Relaxed structures from a DFT study of BuOH adsorbed on bare Co(0001)

They can include metastable forms and reference structures, such as a clean host or a free molecule. Learned potentials proposed many of the starting structures, and made any amorphous part.

A slab (C4Co64H10O, net moment 115.3 μB), relaxed in r2SCAN+rVV10 with the first 32 atoms held:
79
Lattice="9.8533 0 0 -4.9267 8.5332 0 0 0 27" pbc="T T F"
Co 0 1.422 5
Co 2.463 1.422 5
Co 4.927 1.422 5
Co 7.39 1.422 5
Co -1.232 3.555 5
Co 1.232 3.555 5
Co 3.695 3.555 5
Co 6.158 3.555 5
Co -2.463 5.689 5
Co 0 5.689 5
Co 2.463 5.689 5
Co 4.927 5.689 5
Co -3.695 7.822 5
Co -1.232 7.822 5
Co 1.232 7.822 5
Co 3.695 7.822 5
Co 1.232 0.711 7.001
Co 3.695 0.711 7.001
Co 6.158 0.711 7.001
Co 8.622 0.711 7.001
Co 0 2.844 7.001
Co 2.463 2.844 7.001
Co 4.927 2.844 7.001
Co 7.39 2.844 7.001
Co -1.232 4.978 7.001
Co 1.232 4.978 7.001
Co 3.695 4.978 7.001
Co 6.158 4.978 7.001
Co -2.463 7.111 7.001
Co 0 7.111 7.001
Co 2.463 7.111 7.001
Co 4.927 7.111 7.001
Co -1.273 3.585 9.05
Co -0.057 1.435 9.088
Co 2.421 1.448 9.053
Co 4.888 1.447 9.055
Co 7.366 1.435 9.09
Co 1.196 3.579 9.051
Co 3.656 3.579 9.067
Co 6.118 3.578 9.054
Co -2.503 5.713 9.063
Co -0.04 5.712 9.063
Co 2.425 5.71 9.052
Co 4.885 5.713 9.053
Co -3.731 7.843 9.056
Co -1.272 7.846 9.061
Co 1.188 7.845 9.056
Co 3.655 7.863 9.087
Co 1.215 0.734 10.975
Co 3.659 0.731 10.981
Co 6.111 0.73 10.981
Co -0.021 2.888 10.961
Co 2.427 2.866 10.991
Co 4.891 2.868 10.985
Co 7.355 2.882 10.972
Co -1.264 4.999 10.994
Co 1.198 4.998 10.991
Co 3.66 5 10.991
Co 6.126 4.999 10.985
Co -2.494 7.13 10.989
Co -0.036 7.126 10.988
Co 2.421 7.113 10.97
Co 4.901 7.117 10.974
Co 8.59 0.729 11.14
H 5.974 0.738 13.313
O 8.767 0.776 13.254
H -0.907 1.694 13.498
H 4.64 2.863 13.748
H 7.142 2.889 13.704
H 2.811 7.69 13.892
C 7.849 0.195 14.211
C 6.514 0.904 14.262
C 6.604 2.399 14.531
C 5.231 3.043 14.652
H 5.305 4.124 14.782
H 5.906 0.416 15.033
H 8.341 0.212 15.189
H 7.191 2.581 15.439
H 4.675 2.63 15.497

A slab (C4Co64H10O, net moment 115.3 μB), relaxed in r2SCAN+rVV10 with the first 32 atoms held:
79
Lattice="9.8533 0 0 -4.9267 8.5332 0 0 0 27" pbc="T T F"
Co 0 1.422 5
Co 2.463 1.422 5
Co 4.927 1.422 5
Co 7.39 1.422 5
Co -1.232 3.555 5
Co 1.232 3.555 5
Co 3.695 3.555 5
Co 6.158 3.555 5
Co -2.463 5.689 5
Co 0 5.689 5
Co 2.463 5.689 5
Co 4.927 5.689 5
Co -3.695 7.822 5
Co -1.232 7.822 5
Co 1.232 7.822 5
Co 3.695 7.822 5
Co 1.232 0.711 7.001
Co 3.695 0.711 7.001
Co 6.158 0.711 7.001
Co 8.622 0.711 7.001
Co 0 2.844 7.001
Co 2.463 2.844 7.001
Co 4.927 2.844 7.001
Co 7.39 2.844 7.001
Co -1.232 4.978 7.001
Co 1.232 4.978 7.001
Co 3.695 4.978 7.001
Co 6.158 4.978 7.001
Co -2.463 7.111 7.001
Co 0 7.111 7.001
Co 2.463 7.111 7.001
Co 4.927 7.111 7.001
Co 7.347 1.45 9.049
Co 3.651 7.84 9.05
Co -0.021 1.435 9.082
Co 2.408 1.436 9.092
Co 4.883 1.448 9.056
Co -1.275 3.577 9.053
Co 1.191 3.585 9.05
Co 3.656 3.578 9.051
Co 6.118 3.579 9.068
Co -2.507 5.712 9.054
Co -0.042 5.712 9.062
Co 2.422 5.712 9.063
Co 4.887 5.712 9.056
Co -1.27 7.845 9.061
Co 1.191 7.846 9.061
Co -3.736 7.863 9.092
Co 3.675 0.733 10.984
Co 6.128 0.732 10.983
Co 8.563 0.732 10.956
Co -0.046 2.876 10.968
Co 2.433 2.884 10.971
Co 4.893 2.868 10.987
Co 7.357 2.862 10.997
Co -1.266 4.992 10.984
Co 1.198 4.995 10.989
Co 3.66 4.996 10.988
Co 6.123 4.996 10.991
Co -2.493 7.113 10.976
Co -0.028 7.125 10.987
Co 2.43 7.131 10.988
Co 4.88 7.119 10.978
Co 1.196 0.736 11.142
O 1.013 0.694 13.272
H 3.756 0.741 13.258
H 0.133 1.082 13.378
H -2.41 7.162 13.64
H 0.12 7.115 13.653
H 2.071 2.372 13.919
C 3.228 0.573 14.215
C 1.923 1.325 14.209
C -1.83 7.61 14.459
C -0.476 6.927 14.555
H -0.577 5.845 14.655
H 3.871 1.032 14.975
H 1.453 1.287 15.197
H 0.099 7.3 15.407
H -2.413 7.435 15.371

A slab (C4Co64H10O, net moment 115.4 μB), relaxed in r2SCAN+rVV10 with the first 32 atoms held:
79
Lattice="9.8533 0 0 -4.9267 8.5332 0 0 0 27" pbc="T T F"
Co 0 1.422 5
Co 2.463 1.422 5
Co 4.927 1.422 5
Co 7.39 1.422 5
Co -1.232 3.555 5
Co 1.232 3.555 5
Co 3.695 3.555 5
Co 6.158 3.555 5
Co -2.463 5.689 5
Co 0 5.689 5
Co 2.463 5.689 5
Co 4.927 5.689 5
Co -3.695 7.822 5
Co -1.232 7.822 5
Co 1.232 7.822 5
Co 3.695 7.822 5
Co 1.232 0.711 7.001
Co 3.695 0.711 7.001
Co 6.158 0.711 7.001
Co 8.622 0.711 7.001
Co 0 2.844 7.001
Co 2.463 2.844 7.001
Co 4.927 2.844 7.001
Co 7.39 2.844 7.001
Co -1.232 4.978 7.001
Co 1.232 4.978 7.001
Co 3.695 4.978 7.001
Co 6.158 4.978 7.001
Co -2.463 7.111 7.001
Co 0 7.111 7.001
Co 2.463 7.111 7.001
Co 4.927 7.111 7.001
Co -0.045 1.442 9.05
Co 4.888 1.443 9.057
Co 7.349 1.446 9.061
Co 2.424 1.464 9.096
Co -1.273 3.581 9.054
Co 1.21 3.568 9.082
Co 3.639 3.571 9.09
Co 6.117 3.581 9.054
Co -2.504 5.71 9.067
Co -0.045 5.711 9.051
Co 2.425 5.717 9.052
Co 4.887 5.71 9.055
Co -3.734 7.844 9.051
Co -1.275 7.846 9.056
Co 1.191 7.844 9.061
Co 3.654 7.845 9.063
Co 1.181 0.715 10.969
Co 3.673 0.717 10.981
Co 6.133 0.729 10.983
Co 8.587 0.73 10.989
Co -0.051 2.868 10.965
Co 4.908 2.868 10.973
Co 7.358 2.865 10.989
Co -1.263 4.994 10.995
Co 1.188 5.012 10.963
Co 3.664 5.011 10.979
Co 6.123 4.997 10.991
Co -2.501 7.125 10.985
Co -0.031 7.124 10.984
Co 2.43 7.131 10.99
Co 4.891 7.129 10.986
Co 2.426 2.863 11.147
H 3.856 0.852 13.19
O 2.349 2.878 13.311
H 1.617 3.497 13.438
H 1.308 1.077 13.487
H 0.02 7.175 13.803
H -2.474 7.475 13.881
C 2.067 1.655 14.037
C 3.345 0.868 14.172
C -1.823 7.966 14.617
H 4.036 1.384 14.846
C -0.526 7.183 14.753
H 1.657 1.919 15.016
H -0.715 6.146 15.033
H 0.13 7.628 15.505
H -2.371 7.957 15.566

A slab (C4Co64H10O, net moment 115.4 μB), relaxed in r2SCAN+rVV10 with the first 32 atoms held:
79
Lattice="9.8533 0 0 -4.9267 8.5332 0 0 0 27" pbc="T T F"
Co 0 1.422 5
Co 2.463 1.422 5
Co 4.927 1.422 5
Co 7.39 1.422 5
Co -1.232 3.555 5
Co 1.232 3.555 5
Co 3.695 3.555 5
Co 6.158 3.555 5
Co -2.463 5.689 5
Co 0 5.689 5
Co 2.463 5.689 5
Co 4.927 5.689 5
Co -3.695 7.822 5
Co -1.232 7.822 5
Co 1.232 7.822 5
Co 3.695 7.822 5
Co 1.232 0.711 7.001
Co 3.695 0.711 7.001
Co 6.158 0.711 7.001
Co 8.622 0.711 7.001
Co 0 2.844 7.001
Co 2.463 2.844 7.001
Co 4.927 2.844 7.001
Co 7.39 2.844 7.001
Co -1.232 4.978 7.001
Co 1.232 4.978 7.001
Co 3.695 4.978 7.001
Co 6.158 4.978 7.001
Co -2.463 7.111 7.001
Co 0 7.111 7.001
Co 2.463 7.111 7.001
Co 4.927 7.111 7.001
Co -0.046 5.708 9.05
Co -0.04 1.443 9.055
Co 2.422 1.444 9.067
Co 4.882 1.444 9.051
Co 7.351 1.45 9.052
Co -1.274 3.579 9.063
Co 1.192 3.577 9.051
Co 3.651 3.579 9.056
Co 6.117 3.578 9.061
Co -2.504 5.713 9.061
Co 2.424 5.731 9.096
Co 4.888 5.71 9.057
Co -3.737 7.847 9.054
Co -1.273 7.848 9.054
Co 1.209 7.835 9.082
Co 3.639 7.838 9.09
Co 1.195 0.73 10.991
Co 3.663 0.728 10.995
Co 6.114 0.745 10.963
Co 8.59 0.744 10.98
Co -0.036 2.862 10.986
Co 2.425 2.858 10.985
Co 4.894 2.858 10.984
Co 7.356 2.864 10.99
Co -1.267 4.997 10.989
Co 1.18 4.981 10.969
Co 3.672 4.983 10.981
Co 6.132 4.995 10.983
Co -2.496 7.131 10.989
Co -0.052 7.134 10.965
Co 4.907 7.134 10.973
Co 2.425 7.13 11.148
H 3.84 5.108 13.191
O 2.344 7.142 13.312
H 1.614 7.765 13.438
H 1.293 5.347 13.483
H 4.918 2.891 13.803
H 2.426 3.205 13.875
C 2.054 5.92 14.035
C 3.327 5.125 14.172
C 3.077 3.691 14.614
C 4.37 2.902 14.752
H 4.02 5.637 14.848
H 4.175 1.865 15.03
H 1.643 6.184 15.014
H 5.027 3.342 15.506
H 2.527 3.684 15.562

The free adsorbate (C4H10O), relaxed in r2SCAN+rVV10:
15
C4H10O
C -1.495 1.409 0.305
C -0.124 0.749 0.245
C -0.201 -0.739 -0.074
C 1.157 -1.418 -0.119
O 1.984 -0.943 -1.177
H -2.117 0.944 1.073
H -1.42 2.473 0.534
H -2.018 1.308 -0.648
H 0.397 0.887 1.2
H 0.481 1.258 -0.515
H -0.813 -1.24 0.685
H -0.702 -0.887 -1.036
H 1.667 -1.3 0.848
H 1.042 -2.487 -0.302
H 2.161 -0.013 -1.017

A slab (C4Co64H10O, net moment 103.7 μB), relaxed in rev-vdW-DF2 with the first 32 atoms held:
79
Lattice="9.8918 0 0 -4.9459 8.5665 0 0 0 27.1053" pbc="T T F"
Co 0 1.428 5.019
Co 2.473 1.428 5.019
Co 4.946 1.428 5.019
Co 7.419 1.428 5.019
Co -1.237 3.569 5.019
Co 1.237 3.569 5.019
Co 3.709 3.569 5.019
Co 6.182 3.569 5.019
Co -2.473 5.711 5.019
Co 0 5.711 5.019
Co 2.473 5.711 5.019
Co 4.946 5.711 5.019
Co -3.709 7.853 5.019
Co -1.237 7.853 5.019
Co 1.237 7.853 5.019
Co 3.709 7.853 5.019
Co 1.237 0.714 7.028
Co 3.709 0.714 7.028
Co 6.182 0.714 7.028
Co 8.656 0.714 7.028
Co 0 2.855 7.028
Co 2.473 2.855 7.028
Co 4.946 2.855 7.028
Co 7.419 2.855 7.028
Co -1.237 4.997 7.028
Co 1.237 4.997 7.028
Co 3.709 4.997 7.028
Co 6.182 4.997 7.028
Co -2.473 7.139 7.028
Co 0 7.139 7.028
Co 2.473 7.139 7.028
Co 4.946 7.139 7.028
Co -0.004 1.413 9.086
Co 2.482 1.424 9.066
Co 4.958 1.424 9.066
Co 7.442 1.413 9.089
Co -1.228 3.565 9.061
Co 1.25 3.563 9.062
Co 3.72 3.563 9.069
Co 6.191 3.562 9.065
Co -2.462 5.706 9.069
Co 0.011 5.705 9.069
Co 2.485 5.704 9.064
Co 4.955 5.704 9.065
Co -3.697 7.846 9.063
Co -1.226 7.846 9.067
Co 1.246 7.847 9.064
Co 3.721 7.863 9.085
Co 1.262 0.712 11.002
Co 3.714 0.71 11.01
Co 6.172 0.708 11.005
Co 0.019 2.874 10.988
Co 2.48 2.854 11.015
Co 4.951 2.855 11.01
Co 7.423 2.871 10.999
Co -1.228 4.995 11.018
Co 1.245 4.993 11.017
Co 3.716 4.992 11.015
Co 6.19 4.993 11.014
Co -2.462 7.133 11.015
Co 0.004 7.13 11.012
Co 2.471 7.115 10.995
Co 4.963 7.117 11
Co 8.658 0.708 11.125
O 8.854 0.753 13.251
H 6.065 0.695 13.357
H -0.874 1.688 13.484
H 7.203 2.865 13.826
H 4.696 2.815 13.865
H 2.912 7.674 13.909
C 7.959 0.154 14.232
C 6.61 0.841 14.317
C 6.671 2.331 14.64
C 5.283 2.949 14.789
H 5.342 4.029 14.987
H 6.012 0.309 15.08
H 8.48 0.174 15.205
H 4.724 2.477 15.612
H 7.261 2.491 15.562

A slab (C4Co64H10O, net moment 105.8 μB), relaxed in vdW-DF2 with the first 32 atoms held:
79
Lattice="10.2031 0 0 -5.1016 8.8362 0 0 0 27.9585" pbc="T T F"
Co 0 1.472 5.178
Co 2.55 1.472 5.178
Co 5.102 1.472 5.178
Co 7.652 1.472 5.178
Co -1.276 3.681 5.178
Co 1.276 3.681 5.178
Co 3.826 3.681 5.178
Co 6.377 3.681 5.178
Co -2.55 5.891 5.178
Co 0 5.891 5.178
Co 2.55 5.891 5.178
Co 5.102 5.891 5.178
Co -3.826 8.1 5.178
Co -1.276 8.1 5.178
Co 1.276 8.1 5.178
Co 3.826 8.1 5.178
Co 1.276 0.736 7.249
Co 3.826 0.736 7.249
Co 6.377 0.736 7.249
Co 8.928 0.736 7.249
Co 0 2.945 7.249
Co 2.55 2.945 7.249
Co 5.102 2.945 7.249
Co 7.652 2.945 7.249
Co -1.276 5.155 7.249
Co 1.276 5.155 7.249
Co 3.826 5.155 7.249
Co 6.377 5.155 7.249
Co -2.55 7.363 7.249
Co 0 7.363 7.249
Co 2.55 7.363 7.249
Co 5.102 7.363 7.249
Co -1.263 3.677 9.348
Co -0.004 1.454 9.381
Co 2.563 1.467 9.354
Co 5.115 1.468 9.352
Co 7.681 1.456 9.381
Co 1.292 3.674 9.351
Co 3.839 3.674 9.361
Co 6.388 3.673 9.352
Co -2.538 5.884 9.358
Co 0.013 5.883 9.358
Co 2.566 5.882 9.352
Co 5.113 5.882 9.354
Co -3.811 8.091 9.352
Co -1.263 8.092 9.357
Co 1.287 8.091 9.351
Co 3.84 8.11 9.38
Co 1.307 0.733 11.346
Co 6.366 0.728 11.342
Co 0.023 2.964 11.335
Co 7.658 2.961 11.341
Co 2.55 7.337 11.341
Co 5.123 7.338 11.346
Co 3.835 0.731 11.357
Co 2.561 2.942 11.362
Co 5.111 2.941 11.356
Co 1.286 5.148 11.362
Co 3.836 5.147 11.361
Co 6.387 5.148 11.36
Co -1.264 5.15 11.363
Co -2.537 7.356 11.361
Co 0.008 7.354 11.359
Co 8.931 0.728 11.486
O 9.134 0.785 13.751
H 6.349 0.729 14
H -0.84 1.697 14.001
H 4.986 2.88 14.514
H 7.498 2.912 14.489
H 3.071 7.983 14.501
C 8.275 0.19 14.802
C 6.91 0.868 14.933
C 6.966 2.369 15.281
C 5.563 2.988 15.437
H 8.835 0.234 15.741
H 6.354 0.329 15.711
H 5.626 4.054 15.666
H 5.006 2.499 16.241
H 7.54 2.512 16.205

The free adsorbate (C4H10O), relaxed in rev-vdW-DF2:
15
C4H10O
C -2.102 -0.484 0.133
C -0.803 0.315 0.204
C 0.433 -0.555 -0.017
C 1.739 0.215 0.039
O 1.754 1.153 -1.046
H -2.122 -1.282 0.891
H -2.98 0.157 0.298
H -2.217 -0.961 -0.852
H -0.722 0.81 1.188
H -0.814 1.119 -0.547
H 0.47 -1.353 0.745
H 0.365 -1.057 -0.998
H 1.821 0.746 1.008
H 2.594 -0.481 -0.041
H 2.581 1.658 -1.005

The free adsorbate (C4H10O), relaxed in vdW-DF2:
15
C4H10O
C -2.121 -0.49 0.132
C -0.811 0.317 0.21
C 0.437 -0.559 -0.015
C 1.754 0.214 0.049
O 1.774 1.167 -1.058
H -2.142 -1.285 0.883
H -2.991 0.149 0.298
H -2.233 -0.958 -0.85
H -0.736 0.8 1.191
H -0.825 1.117 -0.533
H 0.473 -1.351 0.743
H 0.372 -1.054 -0.99
H 1.837 0.75 1.003
H 2.604 -0.472 -0.038
H 2.609 1.655 -1.026
